Relaxed surfaces of MnSO4 (Cmcm)

Miller indices refer to the conventional cell with roughly a = 5.3 Å, b = 8.0 Å, c = 6.8 Å. A slab's termination, or an adsorbate's site, needn't be the most stable one. Unless it was free, the lattice is the bulk crystal's, which may come from another functional.

A (011) slab (8 Mn, 32 O and 8 S atoms), relaxed in r2SCAN+U:
48
Lattice="5.2853 0 0 0 10.5762 0 0 0 24.3136" pbc="T T F"
O 0 4.78 7.017
O 1.21 1.745 7.217
O 4.075 1.745 7.217
O 0 10.235 7.381
S 0 1.106 7.753
Mn 2.643 2.864 8.238
S 0 5.073 8.415
Mn 0 8.526 8.466
O 0 6.534 8.722
O 1.226 4.486 9.094
O 4.059 4.486 9.094
O 0 1.251 9.229
O 2.643 7.237 9.827
O 1.43 9.311 9.838
O 3.855 9.311 9.838
O 2.643 1.781 10.067
S 2.643 8.602 10.357
Mn 2.643 5.259 10.607
Mn 0 0.204 10.945
S 2.643 2.069 11.502
O 2.643 3.501 11.781
O 2.643 8.679 11.811
O 1.432 1.434 12.121
O 3.853 1.434 12.121
O 1.21 6.058 12.192
O 4.075 6.058 12.192
O 0 3.99 12.533
O 0 9.388 12.502
S 0 5.422 12.811
Mn 2.643 7.287 13.368
Mn 0 2.232 13.707
S 0 9.465 13.956
O 0 5.71 14.247
O 0 0.254 14.486
O 1.212 8.756 14.475
O 4.073 8.756 14.475
O 2.643 6.24 15.085
O 1.417 3.005 15.219
O 3.868 3.005 15.219
O 2.643 0.957 15.592
Mn 2.643 9.541 15.848
S 2.643 2.418 15.898
Mn 0 4.627 16.075
S 2.643 6.385 16.56
O 2.643 7.833 16.932
O 1.433 5.746 17.097
O 3.852 5.746 17.097
O 2.643 2.711 17.296

A (112) slab (8 Mn, 32 O and 8 S atoms), relaxed in r2SCAN+U:
48
Lattice="4.8268 0 0 -0.9605 11.1733 0 0 0 25.6484" pbc="T T F"
O -0.774 9.653 6.996
O 4.373 5.029 8.336
S 3.578 10.142 8.251
O 2.147 10.526 8.26
O 3.483 2.77 8.366
O 0.448 0.136 8.807
Mn 2.231 1.143 8.819
Mn 3.895 6.898 9.045
S 4.235 3.777 9.135
O 3.715 8.99 9.289
O 0.759 3.239 9.462
O 1.944 6.549 9.758
O 3.546 4.132 10.393
O 2.49 1.387 10.968
O -0.009 7.193 10.968
S 1.438 6.83 11.119
O 0.794 10.292 11.241
Mn 1.83 3.468 11.367
Mn 3.842 9.181 11.45
O 2.147 7.923 11.766
S 2.434 0.221 11.918
O 1.516 5.606 11.961
O 2.877 10.984 12.229
O 0.16 2.855 12.502
O 1.774 0.646 13.146
O 2.923 3.691 13.42
S 4.326 3.28 13.731
O -0.543 9.069 13.687
O 3.652 6.752 13.883
Mn 1.957 5.493 14.199
Mn 0.104 0.033 14.281
O 0.179 4.383 14.407
S -0.465 7.844 14.529
O 4.27 2.114 14.68
O 0.982 7.482 14.68
O 2.254 10.542 15.255
O 3.856 8.125 15.891
O 1.174 0.262 16.187
O 2.085 5.685 16.36
S 1.565 10.898 16.513
Mn 1.904 7.776 16.603
Mn 4.529 2.358 16.83
O 1.485 3.366 16.841
O 3.277 0.731 17.283
O 1.427 9.645 17.312
O 3.653 4.149 17.388
S 2.221 4.533 17.397
O 1.747 5.022 18.653

A (111) slab (12 Mn, 48 O and 12 S atoms), relaxed in r2SCAN+U:
72
Lattice="8.3603 0 0 -2.2323 9.3921 0 0 0 25.4154" pbc="T T F"
O 3.795 8.232 7.207
O 5.208 3.383 7.311
Mn 5.561 9.089 7.97
O -0.353 1.699 8.184
O 3.032 4.025 8.183
O 6.243 7.039 8.25
O 1.694 8.794 8.271
S 4.419 3.579 8.481
S 3.036 8.257 8.47
O -0.077 3.958 8.961
Mn 1.615 5.203 9.104
O 2.991 6.907 9.092
O 4.291 2.235 9.242
O 0.119 6.703 9.23
S 0.044 2.55 9.324
Mn 2.793 0.785 9.368
S -1.191 7.304 9.36
O -1.066 8.818 9.356
O 3.846 9.143 9.393
O 5.039 4.505 9.463
O 1.426 2.268 9.744
O 7.53 2.246 10.515
Mn 5.561 1.405 10.743
Mn 4.478 5.965 10.744
O 6.532 6.91 10.652
O 2.498 4.972 11.089
O 3.679 0.282 11.272
O 3.873 7.649 11.864
O 4.942 2.963 12.043
O 0.31 5.29 12.014
O 1.45 0.587 12.106
S 1.682 4.883 12.342
S 2.806 0.193 12.491
O 6.69 0.513 12.481
Mn -0.005 2.014 12.64
O 5.572 5.211 12.612
O 1.672 3.459 12.803
Mn -1.111 6.657 12.776
O 0.554 8.157 12.934
S 4.439 8.477 12.924
S 5.562 3.787 13.073
O 5.795 8.083 13.309
O 6.934 3.38 13.401
O 2.302 5.707 13.373
O 3.371 1.021 13.551
O 3.565 8.388 14.143
O 4.746 3.698 14.327
Mn 2.767 2.705 14.672
Mn 1.683 7.265 14.673
O 0.712 1.761 14.763
O -0.286 6.424 14.901
O 5.818 6.402 15.672
O 2.205 4.165 15.952
Mn 4.451 7.885 16.047
O 1.166 8.919 16.022
S 0.074 1.366 16.055
S -1.16 6.121 16.091
O 6.077 9.244 16.06
O 7.125 1.967 16.186
O 2.953 6.435 16.174
O 4.253 1.763 16.324
Mn 5.63 3.467 16.312
O -1.039 4.712 16.455
S 4.208 0.413 16.945
S 2.825 5.091 16.935
O 3.318 9.269 17.144
O 1.001 1.631 17.165
O 4.212 4.645 17.232
O -0.764 6.971 17.232
Mn -0.549 8.973 17.446
O 2.036 5.287 18.104
O 3.449 0.438 18.208

A (021) slab (12 Mn, 48 O and 12 S atoms), relaxed in r2SCAN+U with the first 26 atoms held:
72
Lattice="8.3603 0 0 3.3413 10.0286 0 0 0 24.7086" pbc="T T F"
Mn 4.457 4.086 10.616
Mn 6.128 9.1 10.616
O 7.763 0.199 10.894
O 9.433 5.213 10.894
O 4.483 0.009 11.748
O 5.253 2.318 11.748
O 6.154 5.023 11.748
O 6.923 7.332 11.748
O 3.069 4.548 12.139
O 4.74 9.563 12.139
S 1.684 5.01 12.205
S 3.355 10.024 12.205
Mn 7.244 3.157 12.354
Mn 8.915 8.172 12.354
S 4.444 1.305 12.503
S 6.115 6.319 12.503
O 3.059 1.766 12.57
O 4.73 6.781 12.57
O 8.335 1.291 12.96
O 9.236 3.997 12.96
O 10.005 6.306 12.96
O 10.907 9.011 12.96
O 5.055 1.101 13.815
O 6.726 6.116 13.815
Mn 1.671 2.229 14.092
Mn 3.341 7.243 14.092
O 1.595 2.395 7.431
O 3.704 7.619 7.704
O 3.781 1.515 7.845
O 9.022 6.908 8.283
O 7.489 1.708 8.392
S 2.498 1.953 8.448
O 8.014 4.12 8.363
O 9.814 9.216 8.354
Mn 5.526 1.025 8.515
O 5.725 6.393 8.471
S 4.426 6.91 8.77
Mn 9.901 5.024 8.882
Mn 3.478 9.642 8.892
S 7.373 3.043 9.1
S 8.977 8.141 9.053
O 7.635 8.763 9.116
O 1.958 0.759 9.224
O 5.881 3.224 9.18
O 3.554 5.775 9.319
O 2.773 3.068 9.425
O 4.504 7.98 9.877
O 7.954 2.914 10.436
O 9.551 7.95 10.387
O 6.608 3.379 14.322
O 8.205 8.415 14.273
O 3.294 3.349 14.831
O 5.026 8.261 15.284
O 4.245 5.554 15.39
O 2.499 0.541 15.485
O 10.278 8.105 15.529
O 8.524 2.566 15.593
S 8.786 8.286 15.609
S 7.182 3.188 15.656
Mn 4.321 1.687 15.816
Mn 6.258 6.305 15.827
S 3.372 4.419 15.939
Mn 7.292 0.276 16.193
O 2.073 4.936 16.238
O 8.145 7.209 16.345
S 5.301 9.376 16.26
O 8.67 9.621 16.316
O 6.345 2.113 16.355
O 7.137 4.421 16.425
O 4.018 9.814 16.864
O 4.095 3.71 17.004
O 6.204 8.934 17.277
